Relaxed surfaces of SCu (R-3m)

Miller indices refer to the conventional cell with roughly a = 3.9 Å, c = 17.1 Å. A slab's termination, or an adsorbate's site, needn't be the most stable one. Unless it was free, the lattice is the bulk crystal's, which may come from another functional.

A (0001) slab (6 Cu and 6 S atoms), relaxed in r2SCAN+D4:
12
Lattice="3.7355 0 0 -1.8677 3.235 0 0 0 28.545" pbc="T T F"
S 0 0 7.083
Cu 1.868 1.078 7.641
Cu 0 0 9.42
S 1.868 1.078 9.998
S 0 2.157 12.813
Cu 0 0 13.383
Cu 0 2.157 15.162
S 0 0 15.732
S 1.868 1.078 18.547
Cu 0 2.157 19.125
Cu 1.868 1.078 20.904
S 0 2.157 21.462
